Relaxed structures from a DFT study of a vacancy of Mo in free-standing monolayer MoS2 (2H) under 4% biaxial tension

They can include metastable forms and reference structures, such as a clean host or a free molecule. Learned potentials proposed many of the starting structures, and made any amorphous part.

A slab (Mo35S72, charge -1, net moment 3 μB), relaxed in HSE06:
107
Lattice="19.6581 0 0 -9.829 17.0244 0 0 0 19" pbc="T T F"
S 3.286 1.853 8.018
S 6.568 1.895 7.991
S 9.829 1.896 7.991
S 13.09 1.895 7.99
S 16.373 1.854 8.016
S 4.923 4.737 7.997
S 8.195 4.738 7.992
S 11.463 4.738 7.992
S 14.735 4.737 7.997
S -1.659 4.831 7.956
S 1.659 4.83 7.957
S -3.287 7.598 7.984
S 0 7.599 7.991
S 3.287 7.597 7.984
S 6.561 7.576 7.992
S 9.829 7.577 7.991
S 13.098 7.576 7.992
S -4.895 10.391 7.985
S -1.63 10.4 7.982
S 1.63 10.4 7.982
S 4.895 10.39 7.984
S 8.195 10.417 7.993
S 11.464 10.417 7.994
S -6.471 13.184 7.992
S -3.226 13.208 7.979
S 0 13.222 7.982
S 3.226 13.207 7.978
S 6.473 13.185 7.991
S 9.829 13.304 8.017
S -7.93 15.967 7.965
S -4.787 16.026 7.984
S 4.785 16.025 7.983
S 7.929 15.97 7.964
S -1.604 16.063 7.983
S 1.604 16.063 7.983
S 0.001 1.663 8.484
Mo 4.934 2.834 9.501
Mo 8.198 2.844 9.5
Mo 11.46 2.844 9.5
Mo 14.725 2.834 9.5
Mo -1.727 3.035 9.5
Mo 1.728 3.035 9.501
Mo -3.29 5.727 9.5
Mo 0 5.719 9.5
Mo 3.291 5.727 9.5
Mo 6.56 5.685 9.5
Mo 9.829 5.685 9.5
Mo 13.099 5.685 9.5
Mo -4.914 8.519 9.5
Mo -1.643 8.53 9.5
Mo 1.643 8.53 9.5
Mo 4.914 8.519 9.5
Mo 8.196 8.524 9.5
Mo 11.463 8.524 9.5
Mo -6.519 11.316 9.501
Mo -3.252 11.333 9.5
Mo 0 11.339 9.5
Mo 3.252 11.333 9.5
Mo 6.519 11.315 9.5
Mo 9.829 11.378 9.5
Mo -4.827 14.14 9.501
Mo 4.827 14.14 9.5
Mo -8.074 14.157 9.499
Mo -1.613 14.166 9.5
Mo 1.613 14.166 9.5
Mo 8.074 14.157 9.501
Mo -6.42 16.904 9.503
Mo 6.421 16.904 9.498
Mo -3.208 17.014 9.5
Mo 0 17.018 9.5
Mo 3.208 17.014 9.5
S -0.001 1.665 10.52
S 3.286 1.854 10.985
S 6.569 1.895 11.01
S 9.829 1.896 11.009
S 13.09 1.895 11.009
S 16.372 1.853 10.982
S 4.923 4.737 11.003
S 8.195 4.738 11.009
S 11.463 4.738 11.009
S 14.735 4.737 11.003
S -1.659 4.832 11.044
S 1.659 4.832 11.044
S -3.287 7.598 11.016
S 0 7.599 11.008
S 3.287 7.598 11.016
S 6.561 7.576 11.009
S 9.829 7.577 11.01
S 13.098 7.576 11.009
S -4.894 10.39 11.016
S -1.629 10.4 11.017
S 1.63 10.4 11.017
S 4.895 10.39 11.016
S 8.194 10.417 11.007
S 11.464 10.417 11.008
S -6.472 13.186 11.01
S -3.226 13.208 11.022
S 0 13.222 11.017
S 3.226 13.208 11.021
S 6.472 13.185 11.009
S 9.83 13.304 10.984
S -7.928 15.97 11.036
S -4.784 16.025 11.017
S 4.787 16.026 11.016
S 7.93 15.968 11.035
S -1.603 16.063 11.016
S 1.604 16.063 11.016

A slab (Mo35S72, charge -1, net moment 1 μB), relaxed in HSE06:
107
Lattice="19.6581 0 0 -9.829 17.0244 0 0 0 19" pbc="T T F"
S 3.308 1.861 8.009
S 6.577 1.894 7.991
S 9.829 1.896 7.991
S 13.081 1.894 7.99
S 16.349 1.861 8.006
S 4.927 4.741 7.998
S 8.197 4.741 7.991
S 11.461 4.741 7.991
S 14.731 4.741 7.997
S -1.661 4.806 7.963
S 1.661 4.806 7.964
S -3.285 7.592 7.984
S 0 7.583 7.993
S 3.285 7.591 7.984
S 6.562 7.579 7.991
S 9.829 7.582 7.991
S 13.097 7.579 7.991
S -4.895 10.391 7.985
S -1.63 10.394 7.983
S 1.629 10.394 7.983
S 4.895 10.39 7.985
S 8.196 10.424 7.992
S 11.463 10.424 7.993
S -6.471 13.19 7.992
S -3.227 13.207 7.979
S 0 13.218 7.983
S 3.226 13.207 7.978
S 6.471 13.189 7.991
S 9.83 13.317 8.018
S -7.926 15.978 7.972
S -4.783 16.031 7.985
S 4.782 16.03 7.983
S 7.927 15.979 7.969
S -1.602 16.06 7.982
S 1.601 16.06 7.982
S 0 1.635 8.487
Mo 4.943 2.836 9.501
Mo 8.201 2.846 9.5
Mo 11.457 2.846 9.5
Mo 14.715 2.836 9.499
Mo 1.743 2.996 9.501
Mo 17.914 2.996 9.499
Mo -3.29 5.721 9.499
Mo 0 5.698 9.5
Mo 3.29 5.721 9.5
Mo 6.563 5.689 9.5
Mo 9.829 5.689 9.5
Mo 13.095 5.689 9.5
Mo -4.913 8.517 9.5
Mo -1.642 8.521 9.5
Mo 1.642 8.521 9.5
Mo 4.913 8.517 9.5
Mo 8.196 8.529 9.5
Mo 11.462 8.529 9.5
Mo -6.52 11.319 9.501
Mo -3.252 11.332 9.5
Mo 0 11.334 9.5
Mo 3.252 11.332 9.5
Mo 6.52 11.319 9.499
Mo 9.829 11.386 9.5
Mo -4.827 14.144 9.501
Mo 4.826 14.143 9.499
Mo -8.069 14.177 9.5
Mo -1.613 14.164 9.5
Mo 1.612 14.164 9.5
Mo 8.068 14.177 9.499
Mo -6.412 16.928 9.502
Mo 6.411 16.928 9.498
Mo -3.202 17.012 9.5
Mo 0 17.016 9.5
Mo 3.201 17.012 9.5
S -0.001 1.636 10.516
S 3.309 1.861 10.994
S 6.577 1.895 11.01
S 9.829 1.896 11.009
S 13.081 1.894 11.009
S 16.349 1.861 10.991
S 4.927 4.741 11.003
S 8.197 4.741 11.009
S 11.462 4.741 11.009
S 14.731 4.74 11.002
S -1.661 4.805 11.036
S 1.661 4.807 11.037
S -3.285 7.591 11.016
S 0 7.583 11.007
S 3.285 7.592 11.016
S 6.562 7.579 11.009
S 9.829 7.582 11.009
S 13.097 7.579 11.009
S -4.895 10.39 11.015
S -1.629 10.394 11.017
S 1.629 10.394 11.017
S 4.895 10.39 11.015
S 8.196 10.424 11.007
S 11.462 10.424 11.008
S -6.472 13.189 11.009
S -3.226 13.207 11.022
S 0 13.217 11.017
S 3.227 13.207 11.021
S 6.472 13.19 11.007
S 9.828 13.317 10.981
S -7.926 15.979 11.03
S -4.782 16.031 11.017
S 4.783 16.031 11.015
S 7.928 15.979 11.026
S -1.601 16.06 11.018
S 1.601 16.06 11.018

A slab (Mo35S72, charge -2), relaxed in r2SCAN+rVV10:
107
Lattice="19.7951 0 0 -9.8976 17.1431 0 0 0 19" pbc="T T F"
S 3.368 1.893 7.978
S 6.634 1.908 7.987
S 9.897 1.911 7.986
S 13.16 1.908 7.985
S 16.426 1.893 7.975
S -1.671 4.773 7.97
S 1.672 4.772 7.972
S 4.965 4.782 7.993
S 8.255 4.785 7.986
S 11.538 4.785 7.985
S 14.83 4.782 7.99
S -3.301 7.627 7.975
S 0 7.599 7.988
S 3.301 7.627 7.977
S 6.607 7.645 7.988
S 13.187 7.645 7.985
S 9.897 7.656 7.988
S -4.925 10.464 7.981
S -1.638 10.452 7.977
S 1.638 10.452 7.979
S 4.925 10.463 7.983
S 8.256 10.525 7.99
S 11.538 10.526 7.989
S -6.506 13.297 7.986
S -3.248 13.301 7.975
S 0 13.301 7.978
S 3.248 13.301 7.975
S 6.505 13.296 7.987
S 9.897 13.469 8.028
S -8.002 16.11 7.98
S 8 16.109 7.978
S -4.826 16.163 7.981
S -1.611 16.167 7.975
S 1.61 16.167 7.974
S 4.825 16.162 7.98
S 0 1.597 8.483
Mo 1.794 2.923 9.502
Mo 4.988 2.864 9.503
Mo 8.262 2.873 9.502
Mo 11.533 2.873 9.501
Mo 14.807 2.864 9.499
Mo 18.001 2.923 9.499
Mo -3.304 5.743 9.499
Mo 0 5.692 9.499
Mo 3.303 5.743 9.502
Mo 6.611 5.74 9.503
Mo 9.897 5.744 9.502
Mo 13.183 5.74 9.5
Mo -4.94 8.573 9.5
Mo -1.65 8.56 9.5
Mo 1.65 8.56 9.501
Mo 4.94 8.573 9.503
Mo 8.251 8.611 9.504
Mo 11.543 8.611 9.502
Mo -6.561 11.411 9.503
Mo -3.27 11.407 9.501
Mo 0 11.401 9.501
Mo 3.269 11.407 9.503
Mo 6.561 11.411 9.505
Mo 9.897 11.501 9.504
Mo -8.091 14.333 9.504
Mo -4.857 14.255 9.503
Mo -1.622 14.26 9.502
Mo 1.621 14.26 9.502
Mo 4.857 14.255 9.503
Mo 8.09 14.333 9.504
Mo -6.442 17.126 9.503
Mo -3.218 17.127 9.502
Mo 0 17.131 9.501
Mo 3.217 17.127 9.501
Mo 6.441 17.126 9.501
S -0.001 1.598 10.52
S 3.368 1.895 11.027
S 6.634 1.908 11.018
S 9.898 1.911 11.017
S 13.161 1.909 11.016
S 16.427 1.895 11.024
S -1.672 4.773 11.028
S 1.67 4.773 11.03
S 4.964 4.783 11.012
S 8.256 4.784 11.019
S 11.54 4.784 11.017
S 14.831 4.782 11.008
S -3.3 7.626 11.024
S -0.001 7.598 11.012
S 3.299 7.626 11.027
S 6.607 7.644 11.019
S 13.189 7.644 11.017
S 9.898 7.655 11.018
S -4.924 10.463 11.022
S -1.638 10.451 11.024
S 1.637 10.451 11.025
S 4.923 10.463 11.024
S 8.256 10.525 11.019
S 11.539 10.525 11.018
S -6.505 13.296 11.021
S -3.247 13.3 11.029
S 0 13.301 11.026
S 3.246 13.301 11.03
S 6.504 13.297 11.022
S 9.897 13.469 10.982
S -8.001 16.112 11.029
S 8 16.113 11.027
S -4.825 16.163 11.025
S -1.611 16.167 11.029
S 1.61 16.168 11.029
S 4.825 16.164 11.024

A slab (Mo35S72, charge -2, net moment 2 μB), relaxed in r2SCAN+rVV10:
107
Lattice="19.7951 0 0 -9.8976 17.1431 0 0 0 19" pbc="T T F"
S 3.321 1.884 7.997
S 6.616 1.905 7.983
S 9.898 1.907 7.98
S 13.182 1.904 7.979
S 16.489 1.877 8.002
S -1.66 4.842 7.951
S 1.666 4.829 7.955
S 4.953 4.774 7.99
S 8.251 4.773 7.981
S 11.546 4.772 7.981
S 14.845 4.771 7.988
S -3.305 7.646 7.974
S 0.001 7.639 7.982
S 3.303 7.643 7.973
S 6.604 7.632 7.98
S 9.899 7.636 7.979
S 13.193 7.632 7.98
S -4.93 10.469 7.974
S -1.642 10.47 7.973
S 1.638 10.469 7.972
S 4.926 10.465 7.972
S 8.25 10.498 7.98
S 11.546 10.499 7.981
S -6.533 13.296 7.983
S -3.259 13.306 7.971
S -0.004 13.312 7.971
S 3.251 13.301 7.967
S 6.527 13.288 7.977
S 9.901 13.402 8
S -8.036 16.114 7.977
S 4.83 16.142 7.971
S 8.02 16.109 7.966
S -4.842 16.152 7.977
S -1.62 16.172 7.972
S 1.614 16.171 7.971
S 0 1.63 8.492
Mo 4.969 2.855 9.499
Mo 8.256 2.864 9.497
Mo 11.543 2.863 9.495
Mo 14.83 2.851 9.496
Mo -1.744 3.032 9.501
Mo 1.758 3.011 9.503
Mo 0.004 5.744 9.5
Mo 6.604 5.729 9.497
Mo 9.899 5.728 9.495
Mo 13.194 5.727 9.496
Mo -3.302 5.762 9.498
Mo 3.302 5.762 9.499
Mo -4.945 8.58 9.496
Mo -1.652 8.584 9.498
Mo 1.653 8.584 9.497
Mo 4.943 8.578 9.496
Mo 8.251 8.59 9.495
Mo 11.546 8.59 9.495
Mo -6.565 11.407 9.497
Mo -3.277 11.415 9.497
Mo -0.002 11.417 9.496
Mo 3.273 11.413 9.495
Mo 6.562 11.402 9.494
Mo 9.898 11.465 9.495
Mo 4.868 14.244 9.494
Mo -8.154 14.284 9.497
Mo -4.875 14.252 9.498
Mo -1.628 14.265 9.497
Mo 1.623 14.263 9.495
Mo 8.15 14.267 9.493
Mo 6.48 17.036 9.495
Mo -6.481 17.067 9.502
Mo -3.234 17.127 9.498
Mo -0.002 17.133 9.496
Mo 3.231 17.127 9.495
S -0.001 1.639 10.525
S 3.323 1.885 11.006
S 6.618 1.905 11.014
S 9.899 1.907 11.011
S 13.182 1.903 11.012
S 16.485 1.874 10.993
S -1.662 4.844 11.049
S 1.666 4.832 11.047
S 4.955 4.775 11.007
S 8.252 4.774 11.012
S 11.546 4.772 11.01
S 14.843 4.77 11.005
S -3.306 7.646 11.021
S 0.001 7.641 11.014
S 3.305 7.646 11.022
S 6.605 7.634 11.011
S 9.898 7.636 11.011
S 13.192 7.632 11.012
S -4.93 10.469 11.02
S -1.642 10.471 11.021
S 1.64 10.471 11.021
S 4.927 10.466 11.018
S 8.25 10.499 11.008
S 11.544 10.499 11.009
S -6.534 13.295 11.012
S -3.258 13.306 11.024
S -0.002 13.312 11.021
S 3.252 13.302 11.022
S 6.528 13.289 11.009
S 9.898 13.402 10.989
S -8.037 16.113 11.022
S 4.83 16.141 11.018
S 8.022 16.11 11.019
S -4.839 16.151 11.022
S -1.618 16.172 11.022
S 1.615 16.171 11.02

A slab (Mo35S72, charge -2), relaxed in r2SCAN+rVV10:
107
Lattice="19.7951 0 0 -9.8976 17.1431 0 0 0 19" pbc="T T F"
S -1.673 4.842 7.945
S -6.543 13.276 7.946
S 6.64 1.908 7.989
S 9.907 1.904 7.983
S 13.181 1.897 7.984
S 16.454 1.876 7.988
S 3.382 1.954 7.961
S 1.678 4.827 7.963
S 4.971 4.799 7.989
S 8.264 4.773 7.984
S 11.556 4.767 7.985
S 14.853 4.775 7.994
S -0.003 7.634 7.986
S 3.297 7.649 7.973
S 6.602 7.63 7.983
S 9.905 7.627 7.985
S 13.202 7.624 7.984
S -3.299 7.654 7.972
S -4.92 10.462 7.972
S -1.649 10.479 7.976
S 1.629 10.473 7.977
S 4.914 10.462 7.975
S 8.232 10.469 7.984
S 11.56 10.478 7.994
S -3.29 13.327 7.986
S -0.015 13.32 7.977
S 3.252 13.308 7.975
S 6.521 13.277 7.981
S 9.851 13.314 7.988
S 8.07 16.09 7.991
S -4.88 16.185 7.963
S -1.626 16.177 7.973
S 1.618 16.17 7.975
S 4.86 16.154 7.981
S -0.022 1.753 8.479
S -8.392 16.25 8.479
Mo 3.504 0.08 9.501
Mo 14.828 2.847 9.499
Mo 4.997 2.887 9.5
Mo 8.272 2.866 9.5
Mo 11.547 2.858 9.499
Mo 1.819 2.998 9.501
Mo 17.984 3.042 9.5
Mo -0.001 5.734 9.5
Mo 6.616 5.733 9.5
Mo 9.908 5.722 9.5
Mo 13.202 5.722 9.5
Mo -3.29 5.781 9.5
Mo 3.308 5.774 9.5
Mo -4.937 8.581 9.5
Mo -1.655 8.589 9.5
Mo 1.647 8.584 9.5
Mo 4.936 8.576 9.5
Mo 8.247 8.574 9.5
Mo 11.555 8.574 9.5
Mo -6.538 11.407 9.5
Mo -3.289 11.418 9.5
Mo -0.011 11.424 9.5
Mo 3.266 11.413 9.5
Mo 6.546 11.391 9.499
Mo 9.879 11.42 9.499
Mo 11.624 14.057 9.5
Mo 4.878 14.247 9.499
Mo 8.149 14.221 9.499
Mo -4.934 14.278 9.5
Mo -1.642 14.28 9.5
Mo 1.618 14.267 9.499
Mo -3.245 17.124 9.5
Mo -0.004 17.133 9.5
Mo 3.238 17.119 9.499
Mo 6.491 17.091 9.499
S -0.023 1.755 10.524
S -8.391 16.25 10.524
S 6.64 1.908 11.011
S 9.908 1.904 11.016
S 13.181 1.896 11.014
S 16.454 1.876 11.011
S 3.382 1.954 11.04
S 1.678 4.827 11.038
S 4.971 4.8 11.011
S 8.264 4.773 11.016
S 11.556 4.767 11.015
S 14.853 4.774 11.005
S -0.003 7.634 11.015
S 3.298 7.649 11.027
S 6.602 7.631 11.017
S 9.905 7.627 11.015
S 13.202 7.624 11.016
S -3.299 7.654 11.029
S -4.921 10.462 11.028
S -1.649 10.479 11.024
S 1.63 10.473 11.023
S 4.914 10.462 11.024
S 8.232 10.469 11.015
S 11.56 10.478 11.005
S -3.289 13.327 11.015
S -0.014 13.32 11.023
S 3.252 13.308 11.023
S 6.521 13.277 11.016
S 9.85 13.314 11.011
S 8.07 16.089 11.007
S -4.88 16.185 11.037
S -1.626 16.177 11.027
S 1.619 16.17 11.024
S 4.86 16.154 11.016
S -1.674 4.841 11.055
S -6.543 13.276 11.054

A slab (Mo35S72, charge -2), relaxed in HSE06:
107
Lattice="19.6581 0 0 -9.829 17.0244 0 0 0 19" pbc="T T F"
S 3.355 1.885 7.983
S 6.594 1.899 7.991
S 9.83 1.901 7.991
S 13.066 1.899 7.993
S 16.304 1.885 7.985
S -1.663 4.74 7.979
S 1.664 4.74 7.978
S 4.933 4.755 7.997
S 8.201 4.756 7.989
S 11.459 4.756 7.99
S 14.727 4.755 7.999
S 0 7.542 7.997
S -3.276 7.577 7.982
S 3.277 7.577 7.981
S 6.563 7.596 7.989
S 9.83 7.606 7.99
S 13.097 7.596 7.991
S -4.889 10.393 7.986
S -1.625 10.38 7.984
S 1.627 10.38 7.983
S 4.89 10.393 7.985
S 8.2 10.456 7.991
S 11.46 10.456 7.991
S -6.451 13.204 7.987
S -3.221 13.21 7.979
S 0.001 13.21 7.983
S 3.222 13.211 7.979
S 6.45 13.204 7.986
S 9.829 13.386 8.033
S -7.93 15.991 7.98
S 7.928 15.991 7.98
S -4.785 16.054 7.984
S -1.596 16.058 7.979
S 1.598 16.058 7.98
S 4.786 16.056 7.986
S -0.001 1.584 8.49
Mo 4.96 2.85 9.498
Mo 14.699 2.85 9.501
Mo 1.786 2.902 9.5
Mo 8.208 2.858 9.498
Mo 11.451 2.858 9.499
Mo 17.873 2.901 9.502
Mo 0.001 5.648 9.5
Mo -3.281 5.708 9.5
Mo 3.282 5.708 9.498
Mo 6.569 5.705 9.497
Mo 9.83 5.709 9.498
Mo 13.09 5.705 9.499
Mo -4.905 8.516 9.499
Mo -1.638 8.502 9.499
Mo 1.64 8.502 9.499
Mo 4.906 8.516 9.497
Mo 8.196 8.556 9.497
Mo 11.464 8.556 9.497
Mo -6.515 11.335 9.498
Mo -3.245 11.33 9.499
Mo 0.001 11.323 9.499
Mo 3.246 11.33 9.498
Mo 6.516 11.334 9.497
Mo 9.83 11.425 9.496
Mo -8.019 14.232 9.498
Mo -4.818 14.157 9.498
Mo -1.608 14.163 9.499
Mo 1.609 14.163 9.499
Mo 4.819 14.157 9.499
Mo 8.019 14.232 9.498
Mo -6.383 17.018 9.499
Mo -3.19 17.011 9.498
Mo 0.001 17.015 9.499
Mo 3.191 17.012 9.5
Mo 6.384 17.019 9.501
S 0.002 1.586 10.514
S 3.357 1.884 11.015
S 6.594 1.899 11.005
S 9.829 1.902 11.006
S 13.065 1.899 11.007
S 16.303 1.885 11.018
S -1.664 4.742 11.022
S 1.666 4.742 11.021
S 4.934 4.755 10.998
S 8.2 4.756 11.006
S 11.458 4.757 11.007
S 14.726 4.756 11
S 0.001 7.543 11.002
S -3.277 7.578 11.016
S 3.279 7.577 11.015
S 6.563 7.596 11.004
S 9.829 7.607 11.004
S 13.096 7.597 11.006
S -4.889 10.393 11.01
S -1.626 10.381 11.014
S 1.627 10.38 11.013
S 4.891 10.393 11.009
S 8.2 10.456 11.003
S 11.459 10.456 11.003
S -6.45 13.203 11.01
S -3.221 13.211 11.018
S 0 13.21 11.015
S 3.222 13.21 11.018
S 6.451 13.203 11.01
S 9.829 13.384 10.962
S -7.926 15.989 11.019
S 7.932 15.99 11.017
S -4.784 16.055 11.012
S -1.597 16.058 11.018
S 1.597 16.058 11.019
S 4.785 16.054 11.015

A slab (Mo35S72, charge -2, net moment 2 μB), relaxed in HSE06:
107
Lattice="19.6581 0 0 -9.829 17.0244 0 0 0 19" pbc="T T F"
S 3.309 1.876 8.002
S 6.578 1.893 7.994
S 9.832 1.895 7.994
S 13.091 1.891 7.992
S 16.38 1.855 8.022
S 4.925 4.744 8.001
S 8.198 4.742 7.993
S 11.467 4.74 7.994
S 14.74 4.736 8
S -1.651 4.832 7.954
S 1.661 4.806 7.963
S -3.284 7.597 7.985
S 0.003 7.593 7.992
S 3.281 7.593 7.983
S 6.56 7.581 7.994
S 9.831 7.584 7.994
S 13.101 7.58 7.993
S -4.893 10.394 7.986
S -1.631 10.398 7.983
S 1.625 10.396 7.983
S 4.888 10.387 7.986
S 8.194 10.427 7.996
S 11.465 10.427 7.995
S -6.47 13.195 7.99
S -3.23 13.211 7.98
S -0.005 13.218 7.983
S 3.217 13.202 7.979
S 6.459 13.181 7.988
S 9.838 13.32 8.022
S -7.962 15.983 7.986
S -4.794 16.039 7.984
S 4.775 16.018 7.982
S 7.931 15.981 7.979
S -1.604 16.06 7.983
S 1.598 16.058 7.985
S -0.005 1.639 8.486
Mo 4.943 2.839 9.501
Mo 8.203 2.847 9.501
Mo 11.464 2.844 9.501
Mo 14.726 2.831 9.5
Mo -1.72 3.04 9.5
Mo 1.749 2.992 9.5
Mo -3.284 5.728 9.5
Mo 0.006 5.713 9.5
Mo 3.283 5.727 9.501
Mo 6.563 5.691 9.501
Mo 9.832 5.69 9.501
Mo 13.102 5.688 9.501
Mo -4.911 8.521 9.501
Mo -1.641 8.527 9.501
Mo 1.641 8.526 9.501
Mo 4.908 8.516 9.501
Mo 8.196 8.532 9.501
Mo 11.467 8.53 9.501
Mo -6.515 11.324 9.501
Mo -3.251 11.334 9.501
Mo -0.004 11.336 9.501
Mo 3.244 11.329 9.501
Mo 6.51 11.314 9.501
Mo 9.83 11.385 9.501
Mo -4.83 14.148 9.501
Mo 4.814 14.133 9.501
Mo -8.061 14.186 9.5
Mo -1.615 14.166 9.501
Mo 1.606 14.161 9.501
Mo 8.058 14.153 9.5
Mo 6.411 16.893 9.501
Mo -6.413 16.955 9.5
Mo -3.203 17.01 9.501
Mo -0.002 17.014 9.501
Mo 3.201 17.009 9.501
S -0.005 1.639 10.512
S 3.308 1.876 10.998
S 6.577 1.893 11.008
S 9.832 1.895 11.008
S 13.091 1.892 11.009
S 16.381 1.855 10.978
S 4.925 4.744 11
S 8.198 4.742 11.009
S 11.467 4.74 11.008
S 14.74 4.736 11.001
S -1.651 4.832 11.046
S 1.661 4.805 11.037
S -3.284 7.597 11.016
S 0.002 7.592 11.009
S 3.281 7.593 11.018
S 6.56 7.581 11.008
S 9.831 7.584 11.008
S 13.101 7.579 11.009
S -4.894 10.394 11.015
S -1.631 10.398 11.018
S 1.624 10.396 11.019
S 4.888 10.387 11.016
S 8.194 10.427 11.006
S 11.465 10.427 11.006
S -6.47 13.195 11.011
S -3.23 13.211 11.021
S -0.005 13.218 11.018
S 3.217 13.202 11.023
S 6.46 13.181 11.014
S 9.838 13.32 10.978
S -7.962 15.983 11.015
S -4.794 16.039 11.017
S 4.775 16.018 11.019
S 7.932 15.982 11.021
S -1.604 16.06 11.019
S 1.598 16.058 11.017

A slab (Mo35S72, charge -2), relaxed in HSE06:
107
Lattice="19.6581 0 0 -9.829 17.0244 0 0 0 19" pbc="T T F"
S 3.316 1.871 7.999
S 6.58 1.893 7.99
S 9.829 1.895 7.992
S 13.077 1.892 7.992
S 16.34 1.87 8.002
S 4.925 4.744 7.998
S 8.196 4.745 7.99
S 11.462 4.745 7.991
S 14.732 4.743 8
S -1.66 4.796 7.966
S 1.659 4.797 7.965
S -3.281 7.589 7.982
S 0 7.577 7.994
S 3.281 7.59 7.981
S 6.56 7.585 7.99
S 9.829 7.59 7.991
S 13.098 7.584 7.991
S -4.89 10.389 7.984
S -1.627 10.39 7.982
S 1.627 10.391 7.982
S 4.889 10.39 7.984
S 8.196 10.436 7.992
S 11.462 10.436 7.992
S -6.457 13.189 7.985
S -3.221 13.206 7.977
S 0 13.213 7.982
S 3.221 13.206 7.978
S 6.456 13.19 7.987
S 9.828 13.344 8.026
S -7.939 15.98 7.981
S -4.781 16.034 7.98
S 4.781 16.034 7.983
S 7.938 15.981 7.984
S -1.599 16.056 7.98
S 1.599 16.056 7.981
S -0.001 1.626 8.489
Mo 4.947 2.837 9.498
Mo 8.201 2.848 9.498
Mo 11.456 2.848 9.499
Mo 14.71 2.837 9.501
Mo 1.754 2.98 9.5
Mo 17.903 2.98 9.501
Mo -3.284 5.723 9.5
Mo 0 5.693 9.5
Mo 3.284 5.723 9.499
Mo 6.563 5.694 9.498
Mo 9.829 5.694 9.498
Mo 13.095 5.694 9.499
Mo -4.909 8.517 9.499
Mo -1.641 8.519 9.499
Mo 1.641 8.519 9.499
Mo 4.908 8.517 9.498
Mo 8.194 8.538 9.498
Mo 11.464 8.538 9.498
Mo -6.513 11.322 9.498
Mo -3.247 11.33 9.499
Mo 0 11.33 9.499
Mo 3.246 11.33 9.499
Mo 6.513 11.322 9.498
Mo 9.829 11.398 9.498
Mo -4.819 14.143 9.498
Mo 4.818 14.143 9.5
Mo -8.039 14.19 9.497
Mo -1.61 14.162 9.499
Mo 1.609 14.161 9.499
Mo 8.039 14.191 9.499
Mo -6.399 16.95 9.497
Mo -3.196 17.008 9.498
Mo 0 17.012 9.499
Mo 3.195 17.008 9.5
Mo 6.397 16.95 9.501
S 0 1.629 10.516
S 3.318 1.869 10.997
S 6.58 1.893 11.006
S 9.828 1.895 11.006
S 13.076 1.892 11.008
S 16.34 1.87 11
S 4.926 4.743 10.998
S 8.196 4.745 11.006
S 11.461 4.745 11.007
S 14.732 4.744 11
S -1.66 4.798 11.035
S 1.66 4.797 11.034
S -3.282 7.59 11.016
S 0 7.577 11.005
S 3.281 7.59 11.016
S 6.56 7.584 11.006
S 9.829 7.59 11.005
S 13.097 7.585 11.007
S -4.891 10.39 11.012
S -1.628 10.391 11.016
S 1.627 10.391 11.016
S 4.89 10.389 11.012
S 8.196 10.436 11.003
S 11.461 10.436 11.003
S -6.457 13.189 11.01
S -3.222 13.206 11.02
S -0.001 13.213 11.016
S 3.221 13.205 11.021
S 6.457 13.189 11.011
S 9.829 13.344 10.97
S -7.939 15.98 11.013
S -4.782 16.034 11.015
S 4.78 16.033 11.018
S 7.939 15.98 11.016
S -1.6 16.056 11.017
S 1.598 16.056 11.018

A slab (Mo35S72, charge +2), relaxed in HSE06:
107
Lattice="19.6581 0 0 -9.829 17.0244 0 0 0 19" pbc="T T F"
S -6.476 13.164 7.931
S 9.823 13.198 7.939
S 6.62 1.912 7.986
S 9.845 1.901 7.977
S 13.092 1.903 7.982
S 3.402 1.979 7.957
S 8.214 4.748 7.983
S 11.471 4.738 7.989
S 14.726 4.729 8.011
S -1.664 4.805 8.003
S 1.697 4.789 7.987
S 4.959 4.786 7.998
S -3.286 7.578 7.993
S 0.002 7.565 8.012
S 3.285 7.597 7.988
S 6.559 7.579 7.994
S 9.829 7.563 7.987
S 13.104 7.559 7.983
S -4.898 10.373 7.972
S -1.643 10.393 7.983
S 1.62 10.391 7.991
S 4.884 10.376 7.996
S 8.165 10.374 7.979
S 11.461 10.371 7.973
S 6.415 13.117 7.975
S -3.267 13.238 7.981
S -0.016 13.223 7.977
S 3.219 13.204 7.976
S 7.974 15.877 8.001
S 4.838 16.045 7.993
S -4.827 16.113 7.951
S -1.608 16.072 7.962
S 1.604 16.064 7.97
S 16.371 1.881 8.058
S -8.255 16.142 8.397
S -0.017 1.739 8.543
Mo 11.567 13.97 9.446
Mo 8.027 14.105 9.401
Mo 13.036 0.003 9.485
Mo 3.498 0.122 9.483
Mo 11.468 2.84 9.496
Mo 14.708 2.83 9.527
Mo 4.996 2.885 9.5
Mo 8.231 2.858 9.495
Mo 1.854 2.969 9.517
Mo 0.015 5.673 9.524
Mo 3.309 5.74 9.512
Mo 6.59 5.701 9.506
Mo 9.838 5.681 9.5
Mo 13.097 5.686 9.507
Mo 16.354 5.711 9.523
Mo -1.649 8.52 9.509
Mo 1.643 8.518 9.512
Mo 4.91 8.512 9.514
Mo 8.193 8.513 9.504
Mo 11.472 8.5 9.493
Mo 14.737 8.509 9.5
Mo -3.276 11.338 9.491
Mo -0.018 11.34 9.5
Mo 3.244 11.333 9.508
Mo 6.52 11.29 9.515
Mo 9.804 11.324 9.473
Mo 13.123 11.309 9.477
Mo 4.824 14.136 9.5
Mo -4.909 14.202 9.476
Mo -1.632 14.189 9.488
Mo 1.607 14.169 9.493
Mo -3.204 17.021 9.488
Mo -0.003 17.021 9.486
Mo 17.881 3.033 9.554
Mo 6.399 16.925 9.599
S -8.332 16.141 10.457
S 0.022 1.805 10.603
S 9.814 13.239 10.942
S 6.624 1.903 11.002
S 9.842 1.892 11.006
S 13.066 1.885 11.021
S 3.414 1.958 11.043
S 8.219 4.741 11.017
S 11.464 4.732 11.013
S 14.711 4.741 11.028
S 1.711 4.789 11.049
S 4.965 4.778 11.014
S -3.295 7.597 11.028
S 0.001 7.578 11.019
S 3.285 7.597 11.038
S 6.568 7.577 11.023
S 9.838 7.567 11.011
S 13.097 7.57 11.018
S -4.91 10.39 11.007
S -1.651 10.407 11.018
S 1.614 10.4 11.023
S 4.884 10.383 11.03
S 8.193 10.388 11.018
S 11.457 10.39 10.989
S -6.5 13.182 10.997
S -3.277 13.245 10.988
S -0.021 13.233 11.009
S 3.215 13.211 11.024
S 6.485 13.193 11.007
S 4.738 16.022 11.025
S 7.908 15.993 10.999
S -4.834 16.101 11.014
S -1.608 16.072 11.012
S 1.598 16.067 11.004
S 16.341 1.909 11.061
S -1.667 4.835 11.069
